Relaxed structures from a DFT study of Mo(N(CH3)2) adsorbed on Si-terminated hexagonal MoSi2(10-11)

They can include metastable forms and reference structures, such as a clean host or a free molecule. Learned potentials proposed many of the starting structures, and made any amorphous part.

A slab (C2H6Mo19NSi42), relaxed in rev-vdW-DF2 with the first 27 atoms held:
70
Lattice="10.3614 0 0 -1.1248 10.3002 0 0 0 25" pbc="T T F"
Si 4.466 0.665 6
Si 9.451 2.389 6.018
Si 7.545 4.098 6
Si 2.169 5.822 6.018
Si 0.262 7.532 6
Si 5.248 9.255 6.018
Si 1.502 1.751 6.596
Si 4.58 5.184 6.596
Si 7.659 8.617 6.596
Si 7.383 1.099 7.139
Mo 5.476 2.832 7.148
Si 0.1 4.532 7.139
Mo 8.555 6.265 7.148
Si 3.179 7.965 7.139
Mo 1.273 9.699 7.148
Mo 9.818 0.487 7.717
Mo 2.536 3.92 7.717
Mo 5.614 7.354 7.717
Si 3.408 1.566 8.296
Mo 8.417 3.292 8.287
Si 6.487 4.999 8.296
Mo 1.134 6.726 8.287
Si -0.796 8.433 8.296
Mo 4.213 10.159 8.287
Si 0.491 2.657 8.839
Si 3.57 6.09 8.839
Si 6.649 9.524 8.839
Si 1.387 0.377 9.373
Si 6.346 2.102 9.425
Si 4.471 3.809 9.377
Si 9.45 5.532 9.41
Si 7.554 7.238 9.367
Si 2.162 8.972 9.434
Si 8.755 1.482 10.094
Si 1.497 4.904 10.07
Si 4.569 8.363 10.127
Mo 2.361 2.558 10.461
Mo 5.424 6.004 10.486
Mo 8.484 9.425 10.498
Si 4.275 0.818 10.611
Si 7.358 4.267 10.59
Si 0.092 7.698 10.565
Mo 6.694 0.196 11.23
Mo 9.793 3.623 11.16
Mo 2.514 7.022 11.171
Mo 5.258 3.078 11.632
Mo 8.386 6.436 11.578
Mo 1.032 9.944 11.61
Si 3.401 4.72 11.83
Si 0.249 1.253 11.865
Si 6.59 8.073 11.867
Si 7.677 2.429 12.247
Si 0.415 5.822 12.215
Si 3.325 9.24 12.366
Si 3.218 1.754 12.812
Si 1.44 3.399 12.799
Si 6.303 5.226 12.82
Si -0.912 8.534 12.774
Si 4.552 7.022 12.874
Si 7.638 10.274 12.907
Mo 5.387 9.314 13.649
H 5.683 1.345 15.083
N 5.089 9.658 15.54
C 5.816 0.689 15.961
H 5.644 7.744 16.203
H 4.854 0.657 16.505
H 6.578 1.143 16.622
C 5.328 8.714 16.614
H 4.406 8.557 17.205
H 6.116 9.082 17.296

A slab (C2H6Mo19NSi42), relaxed in rev-vdW-DF2 with the first 27 atoms held:
70
Lattice="10.3614 0 0 -1.1248 10.3002 0 0 0 25" pbc="T T F"
Si 4.466 0.665 6
Si 9.451 2.389 6.018
Si 7.545 4.098 6
Si 2.169 5.822 6.018
Si 0.262 7.532 6
Si 5.248 9.255 6.018
Si 1.502 1.751 6.596
Si 4.58 5.184 6.596
Si 7.659 8.617 6.596
Si 7.383 1.099 7.139
Mo 5.476 2.832 7.148
Si 0.1 4.532 7.139
Mo 8.555 6.265 7.148
Si 3.179 7.965 7.139
Mo 1.273 9.699 7.148
Mo 9.818 0.487 7.717
Mo 2.536 3.92 7.717
Mo 5.614 7.354 7.717
Si 3.408 1.566 8.296
Mo 8.417 3.292 8.287
Si 6.487 4.999 8.296
Mo 1.134 6.726 8.287
Si -0.796 8.433 8.296
Mo 4.213 10.159 8.287
Si 0.491 2.657 8.839
Si 3.57 6.09 8.839
Si 6.649 9.524 8.839
Si 1.384 0.372 9.371
Si 6.366 2.095 9.399
Si 4.471 3.813 9.376
Si 9.467 5.524 9.408
Si 7.558 7.221 9.378
Si 2.143 8.963 9.422
Si 8.776 1.477 10.07
Si 1.502 4.914 10.08
Si 4.53 8.342 10.079
Mo 2.337 2.554 10.486
Mo 5.466 6 10.543
Mo 8.498 9.405 10.486
Si 4.247 0.804 10.559
Si 7.362 4.245 10.551
Si 0.083 7.686 10.602
Mo 6.687 0.236 11.157
Mo 9.781 3.627 11.168
Mo 2.522 7.053 11.201
Mo 5.239 2.985 11.595
Si 6.475 8.263 11.638
Mo 1.048 9.905 11.608
Mo 8.357 6.46 11.665
Si 3.337 4.646 11.849
Si 0.315 1.271 11.856
Si 7.69 2.407 12.217
Si 0.395 5.823 12.243
Si 3.428 9.335 12.279
Si 8.763 0.023 12.836
Si 3.183 1.704 12.816
Si 9.369 8.614 12.849
Si 1.476 3.445 12.873
Si 6.116 4.793 12.905
Si 4.387 6.946 12.873
Mo 6.68 6.929 13.664
H 8.756 5.66 15.486
N 7.373 7.245 15.456
H 6.096 8.913 15.641
C 8.458 6.524 16.095
H 9.341 7.179 16.224
C 6.908 8.409 16.191
H 7.726 9.142 16.331
H 8.15 6.163 17.094
H 6.52 8.116 17.184

A slab (C2H6Mo19NSi42), relaxed in rev-vdW-DF2 with the first 27 atoms held:
70
Lattice="10.3614 0 0 -1.1248 10.3002 0 0 0 25" pbc="T T F"
Si 4.466 0.665 6
Si 9.451 2.389 6.018
Si 7.545 4.098 6
Si 2.169 5.822 6.018
Si 0.262 7.532 6
Si 5.248 9.255 6.018
Si 1.502 1.751 6.596
Si 4.58 5.184 6.596
Si 7.659 8.617 6.596
Si 7.383 1.099 7.139
Mo 5.476 2.832 7.148
Si 0.1 4.532 7.139
Mo 8.555 6.265 7.148
Si 3.179 7.965 7.139
Mo 1.273 9.699 7.148
Mo 9.818 0.487 7.717
Mo 2.536 3.92 7.717
Mo 5.614 7.354 7.717
Si 3.408 1.566 8.296
Mo 8.417 3.292 8.287
Si 6.487 4.999 8.296
Mo 1.134 6.726 8.287
Si -0.796 8.433 8.296
Mo 4.213 10.159 8.287
Si 0.491 2.657 8.839
Si 3.57 6.09 8.839
Si 6.649 9.524 8.839
Si 1.393 0.362 9.373
Si 6.362 2.11 9.4
Si 4.445 3.805 9.383
Si 9.446 5.544 9.42
Si 7.546 7.24 9.377
Si 2.166 8.937 9.414
Si 8.732 1.474 10.025
Si 1.495 4.887 10.083
Si 4.576 8.339 10.083
Si 4.256 0.774 10.513
Mo 5.419 5.989 10.489
Mo 8.503 9.443 10.502
Mo 2.347 2.51 10.583
Si 7.347 4.264 10.575
Si 0.079 7.704 10.568
Mo 6.712 0.209 11.121
Mo 9.753 3.647 11.118
Mo 2.518 7.03 11.174
Mo 5.319 2.987 11.618
Mo 8.335 6.495 11.609
Mo 1.059 9.877 11.609
Si 0.21 1.288 11.772
Si 3.428 4.67 11.865
Si 6.443 8.144 11.883
Si 7.727 2.382 12.217
Si 0.352 5.88 12.242
Si 3.478 9.125 12.268
Si 1.343 3.609 12.779
Si 6.313 5.137 12.823
Si 9.367 8.573 12.812
Si 8.72 0.028 12.868
Si 4.595 6.854 12.868
Mo 4.51 1.091 13.172
Si 2.114 1.477 13.295
N 5.133 1.073 15
H 6.368 2.788 14.955
H 2.829 9.666 15.401
C 6.071 1.987 15.642
C 4.674 0.024 15.905
H 6.973 1.438 15.968
H 4.405 9.715 16.247
H 5.602 2.44 16.534
H 4.185 0.471 16.79

A slab (C2H6Mo19NSi42), relaxed in rev-vdW-DF2 with the first 27 atoms held:
70
Lattice="10.3614 0 0 -1.1248 10.3002 0 0 0 25" pbc="T T F"
Si 4.466 0.665 6
Si 9.451 2.389 6.018
Si 7.545 4.098 6
Si 2.169 5.822 6.018
Si 0.262 7.532 6
Si 5.248 9.255 6.018
Si 1.502 1.751 6.596
Si 4.58 5.184 6.596
Si 7.659 8.617 6.596
Si 7.383 1.099 7.139
Mo 5.476 2.832 7.148
Si 0.1 4.532 7.139
Mo 8.555 6.265 7.148
Si 3.179 7.965 7.139
Mo 1.273 9.699 7.148
Mo 9.818 0.487 7.717
Mo 2.536 3.92 7.717
Mo 5.614 7.354 7.717
Si 3.408 1.566 8.296
Mo 8.417 3.292 8.287
Si 6.487 4.999 8.296
Mo 1.134 6.726 8.287
Si -0.796 8.433 8.296
Mo 4.213 10.159 8.287
Si 0.491 2.657 8.839
Si 3.57 6.09 8.839
Si 6.649 9.524 8.839
Si 1.384 0.372 9.371
Si 6.366 2.095 9.4
Si 4.471 3.813 9.377
Si 9.467 5.524 9.408
Si 7.558 7.221 9.377
Si 2.143 8.964 9.422
Si 8.776 1.477 10.07
Si 1.502 4.913 10.08
Si 4.53 8.341 10.079
Mo 2.337 2.554 10.486
Mo 5.466 6.001 10.543
Mo 8.498 9.405 10.485
Si 4.247 0.805 10.56
Si 7.362 4.245 10.551
Si 0.083 7.686 10.602
Mo 6.687 0.236 11.157
Mo 9.781 3.627 11.169
Mo 2.522 7.053 11.2
Mo 5.239 2.985 11.596
Si 6.475 8.262 11.638
Mo 1.048 9.905 11.608
Mo 8.359 6.459 11.663
Si 3.336 4.647 11.849
Si 0.315 1.27 11.857
Si 7.69 2.406 12.217
Si 0.395 5.823 12.243
Si 3.428 9.334 12.279
Si 8.763 0.021 12.835
Si 3.184 1.704 12.816
Si 9.37 8.612 12.849
Si 1.476 3.445 12.873
Si 6.114 4.795 12.906
Si 4.386 6.947 12.872
Mo 6.679 6.931 13.664
H 8.714 5.622 15.48
N 7.377 7.246 15.454
H 6.147 8.948 15.645
C 8.442 6.493 16.092
H 9.343 7.122 16.221
C 6.949 8.423 16.189
H 7.788 9.132 16.323
H 8.124 6.139 17.09
H 6.56 8.142 17.186

A slab (C2H6Mo19NSi42), relaxed in rev-vdW-DF2 with the first 27 atoms held:
70
Lattice="10.3614 0 0 -1.1248 10.3002 0 0 0 25" pbc="T T F"
Si 4.466 0.665 6
Si 9.451 2.389 6.018
Si 7.545 4.098 6
Si 2.169 5.822 6.018
Si 0.262 7.532 6
Si 5.248 9.255 6.018
Si 1.502 1.751 6.596
Si 4.58 5.184 6.596
Si 7.659 8.617 6.596
Si 7.383 1.099 7.139
Mo 5.476 2.832 7.148
Si 0.1 4.532 7.139
Mo 8.555 6.265 7.148
Si 3.179 7.965 7.139
Mo 1.273 9.699 7.148
Mo 9.818 0.487 7.717
Mo 2.536 3.92 7.717
Mo 5.614 7.354 7.717
Si 3.408 1.566 8.296
Mo 8.417 3.292 8.287
Si 6.487 4.999 8.296
Mo 1.134 6.726 8.287
Si -0.796 8.433 8.296
Mo 4.213 10.159 8.287
Si 0.491 2.657 8.839
Si 3.57 6.09 8.839
Si 6.649 9.524 8.839
Si 1.392 0.376 9.377
Si 6.371 2.099 9.41
Si 4.475 3.805 9.367
Si 9.444 5.539 9.434
Si 7.544 7.244 9.373
Si 2.142 8.969 9.425
Si 8.779 1.47 10.07
Si 1.49 4.929 10.127
Si 4.551 8.349 10.094
Mo 2.345 2.57 10.486
Mo 5.406 5.991 10.498
Mo 8.518 9.425 10.461
Si 4.28 0.833 10.59
Si 7.374 4.264 10.565
Si 0.071 7.684 10.611
Mo 6.714 0.19 11.16
Mo 9.797 3.589 11.171
Mo 2.49 7.063 11.23
Mo 5.307 3.002 11.578
Mo 8.315 6.511 11.61
Mo 1.054 9.945 11.632
Si 0.322 1.286 11.83
Si 3.511 4.64 11.867
Si 6.407 8.12 11.865
Si 7.698 2.388 12.215
Si 3.473 9.296 12.246
Si 0.246 5.806 12.365
Si 3.225 1.792 12.82
Si 6.371 5.101 12.774
Si 9.375 8.621 12.811
Si 7.598 10.266 12.799
Si 1.474 3.588 12.874
Si 4.56 6.84 12.907
Mo 2.307 5.881 13.649
H 1.472 8.212 15.079
N 2.003 6.225 15.539
C 1.6 7.556 15.958
H 2.557 4.312 16.205
H 0.634 7.522 16.495
C 2.237 5.282 16.614
H 2.357 8.01 16.624
H 1.311 5.123 17.199
H 3.02 5.65 17.302
